Relaxed structures: P-6m2 WC(10-10) on P63/mmc Er(10-10)

12 cells of WC(10-10) on 5 of Er(10-10), with [1-219] along [2-423]; the film is strained by +0.7% and −1.1% in the plane and +0.2% along its normal. The learned potential PET-MAD placed the film on the substrate, for up to three pairs of terminations. DFT then relaxed up to 6 Å on each side of the interface, with the rest of the substrate held and the rest of the film rigid, and the same atoms of each slab alone.

The interface (60 C, 40 Er and 60 W atoms), relaxed in r2SCAN+rVV10:
160
Lattice="-7.1369 5.5164 0 -3.5685 -11.0329 0 0 0 36" pbc="T T F"
Er -5.364 -6.897 6.557
Er -8.933 -1.381 6.557
Er -5.364 -1.381 6.557
Er -1.796 -1.381 6.557
Er -5.364 4.136 6.557
Er -3.58 -9.659 7.698
Er -7.149 -4.142 7.698
Er -3.58 -4.142 7.698
Er -7.149 1.374 7.698
Er -3.58 1.374 7.698
Er -7.143 -6.897 9.673
Er -3.574 -6.897 9.673
Er -7.143 -1.381 9.673
Er -3.574 -1.381 9.673
Er -7.143 4.136 9.673
Er -8.926 -4.14 10.775
Er -5.357 -4.14 10.775
Er -1.789 -4.14 10.775
Er -5.357 1.377 10.775
Er -1.789 1.377 10.775
Er -8.935 -1.371 12.92
Er -1.769 -1.401 12.939
Er -8.905 -6.894 12.953
Er -5.371 -6.91 12.969
Er -5.346 -1.386 12.958
Er -7.101 -4.078 13.642
Er -3.615 1.31 13.642
Er -3.562 -9.661 13.696
Er -3.611 -4.134 13.7
Er -7.106 1.351 13.682
Er -3.417 -6.901 16.147
Er -7.168 -6.819 16.111
Er -7.092 -1.479 16.188
Er -3.578 -1.257 16.242
Er -7.265 4.238 16.15
Er -5.411 -9.452 16.337
Er -8.9 -4.2 16.368
Er -1.77 -4.097 16.373
Er -5.293 -4.177 16.507
Er -5.379 1.463 16.482
C -3.973 2.835 18.146
C -6.708 -5.346 18.154
C -5.779 -2.57 18.237
C -8.509 -1.719 18.185
C -2.15 -0.751 18.19
C -3.149 -3.514 18.26
C -4.857 0.072 18.294
C -7.495 1.058 18.273
C -4.003 -6.251 18.384
C -6.661 3.817 18.416
C -4.851 -9.036 18.464
C -9.35 -4.445 18.52
W -5.765 -7.213 19.038
W -3.094 -8.135 19.133
W -8.461 -6.286 19.065
W -2.213 -5.393 19.081
W -7.541 -3.507 19.079
W -1.31 -2.595 19.072
W -4 -1.726 19.123
W -6.654 -0.747 19.091
W -0.417 0.152 19.12
W -3.111 1.036 19.082
W -4.873 -4.468 19.182
W -5.781 2.017 19.164
C -7.109 -6.752 20.731
C -4.441 -7.661 20.79
C -9.782 -5.834 20.799
C -3.53 -4.913 20.797
C -6.229 -3.988 20.779
C -8.888 -3.064 20.786
C -2.643 -2.151 20.766
C -5.331 -1.234 20.778
C -8.005 -0.316 20.758
C -1.762 0.602 20.779
C -4.427 1.521 20.773
C -7.122 2.449 20.793
W -3.542 -9.506 21.626
W -6.22 -8.584 21.608
W -2.647 -6.747 21.62
W -5.33 -5.838 21.62
W -8.001 -4.914 21.613
W -1.757 -3.991 21.618
W -4.432 -3.068 21.625
W -7.11 -2.151 21.618
W -0.869 -1.233 21.621
W -3.543 -0.312 21.618
W -6.222 0.603 21.619
W -5.323 3.37 21.62
C -4.88 -9.047 23.296
C -3.988 -6.289 23.296
C -6.664 -5.37 23.296
C -9.341 -4.451 23.296
C -3.096 -3.531 23.296
C -5.772 -2.612 23.296
C -8.448 -1.692 23.296
C -2.204 -0.773 23.296
C -4.88 0.147 23.296
C -7.556 1.066 23.296
C -3.988 2.905 23.296
C -6.664 3.824 23.296
W -3.097 -8.129 24.137
W -5.773 -7.209 24.137
W -8.45 -6.29 24.137
W -2.205 -5.371 24.137
W -4.881 -4.451 24.137
W -7.558 -3.532 24.137
W -1.313 -2.612 24.137
W -3.989 -1.693 24.137
W -6.665 -0.773 24.137
W -0.421 0.146 24.137
W -3.097 1.065 24.137
W -5.773 1.985 24.137
C -4.438 -7.668 25.813
C -7.114 -6.749 25.813
C -9.791 -5.829 25.813
C -3.546 -4.91 25.813
C -6.222 -3.99 25.813
C -8.899 -3.071 25.813
C -2.654 -2.152 25.813
C -5.33 -1.232 25.813
C -8.006 -0.313 25.813
C -1.762 0.607 25.813
C -4.438 1.526 25.813
C -7.114 2.446 25.813
W -3.544 -9.507 26.67
W -6.22 -8.588 26.67
W -2.652 -6.749 26.67
W -5.328 -5.829 26.67
W -8.005 -4.91 26.67
W -1.76 -3.99 26.67
W -4.436 -3.071 26.67
W -7.112 -2.152 26.67
W -0.868 -1.232 26.67
W -3.544 -0.313 26.67
W -6.22 0.607 26.67
W -5.328 3.365 26.67
C -4.883 -9.047 28.375
C -3.991 -6.288 28.375
C -6.667 -5.369 28.375
C -9.344 -4.45 28.375
C -3.099 -3.53 28.375
C -5.775 -2.611 28.375
C -8.451 -1.691 28.375
C -2.207 -0.772 28.375
C -4.883 0.147 28.375
C -7.559 1.067 28.375
C -3.991 2.906 28.375
C -6.667 3.825 28.375
W -3.098 -8.128 29.104
W -5.774 -7.209 29.104
W -8.45 -6.289 29.104
W -2.205 -5.37 29.104
W -4.882 -4.451 29.104
W -7.558 -3.531 29.104
W -1.313 -2.612 29.104
W -3.99 -1.692 29.104
W -6.666 -0.773 29.104
W -0.421 0.146 29.104
W -3.098 1.066 29.104
W -5.774 1.985 29.104

The strained slab of P-6m2 WC(10-10) alone (60 C and 60 W atoms), relaxed in r2SCAN+rVV10:
120
Lattice="-7.1369 5.5164 0 -3.5685 -11.0329 0 0 0 24" pbc="T T F"
C -4.865 -9.056 6.674
C -3.973 -6.297 6.674
C -6.649 -5.378 6.674
C -9.325 -4.458 6.674
C -3.081 -3.539 6.674
C -5.757 -2.62 6.674
C -8.433 -1.7 6.674
C -2.188 -0.781 6.674
C -4.865 0.139 6.674
C -7.541 1.058 6.674
C -3.973 2.897 6.674
C -6.649 3.816 6.674
W -3.081 -8.136 7.285
W -5.757 -7.217 7.285
W -8.434 -6.297 7.285
W -2.189 -5.378 7.285
W -4.865 -4.458 7.285
W -7.542 -3.539 7.285
W -1.297 -2.62 7.285
W -3.973 -1.7 7.285
W -6.649 -0.781 7.285
W -0.405 0.139 7.285
W -3.081 1.058 7.285
W -5.757 1.977 7.285
C -4.419 -7.677 8.997
C -7.095 -6.757 8.997
C -9.772 -5.838 8.997
C -3.527 -4.918 8.997
C -6.203 -3.999 8.997
C -8.879 -3.08 8.997
C -2.635 -2.16 8.997
C -5.311 -1.241 8.997
C -7.987 -0.321 8.997
C -1.742 0.598 8.997
C -4.419 1.518 8.997
C -7.095 2.437 8.997
W -3.527 -9.515 9.828
W -6.203 -8.596 9.828
W -2.635 -6.757 9.828
W -5.311 -5.838 9.828
W -7.987 -4.918 9.828
W -1.743 -3.999 9.828
W -4.419 -3.079 9.828
W -7.095 -2.16 9.828
W -0.851 -1.24 9.828
W -3.527 -0.321 9.828
W -6.203 0.598 9.828
W -5.311 3.357 9.828
C -4.865 -9.055 11.506
C -3.973 -6.297 11.506
C -6.649 -5.378 11.506
C -9.325 -4.458 11.506
C -3.08 -3.539 11.506
C -5.757 -2.619 11.506
C -8.433 -1.7 11.506
C -2.188 -0.78 11.506
C -4.865 0.139 11.506
C -7.541 1.058 11.506
C -3.973 2.897 11.506
C -6.649 3.817 11.506
W -3.082 -8.136 12.348
W -5.758 -7.217 12.348
W -8.434 -6.298 12.348
W -2.189 -5.378 12.348
W -4.866 -4.459 12.348
W -7.542 -3.539 12.348
W -1.297 -2.62 12.348
W -3.974 -1.7 12.348
W -6.65 -0.781 12.348
W -0.405 0.138 12.348
W -3.082 1.058 12.348
W -5.758 1.977 12.348
C -4.423 -7.676 14.023
C -7.099 -6.756 14.023
C -9.775 -5.837 14.023
C -3.53 -4.917 14.023
C -6.207 -3.998 14.023
C -8.883 -3.078 14.023
C -2.638 -2.159 14.023
C -5.315 -1.24 14.023
C -7.991 -0.32 14.023
C -1.746 0.599 14.023
C -4.423 1.519 14.023
C -7.099 2.438 14.023
W -3.529 -9.515 14.88
W -6.205 -8.595 14.88
W -2.636 -6.756 14.88
W -5.313 -5.837 14.88
W -7.989 -4.918 14.88
W -1.744 -3.998 14.88
W -4.421 -3.079 14.88
W -7.097 -2.159 14.88
W -0.852 -1.24 14.88
W -3.529 -0.32 14.88
W -6.205 0.599 14.88
W -5.313 3.357 14.88
C -4.868 -9.054 16.585
C -3.975 -6.296 16.585
C -6.652 -5.377 16.585
C -9.328 -4.457 16.585
C -3.083 -3.538 16.585
C -5.76 -2.618 16.585
C -8.436 -1.699 16.585
C -2.191 -0.78 16.585
C -4.868 0.14 16.585
C -7.544 1.059 16.585
C -3.975 2.898 16.585
C -6.652 3.817 16.585
W -3.082 -8.136 17.314
W -5.758 -7.216 17.314
W -8.435 -6.297 17.314
W -2.19 -5.378 17.314
W -4.866 -4.458 17.314
W -7.543 -3.539 17.314
W -1.298 -2.619 17.314
W -3.974 -1.7 17.314
W -6.651 -0.781 17.314
W -0.406 0.139 17.314
W -3.082 1.058 17.314
W -5.758 1.978 17.314
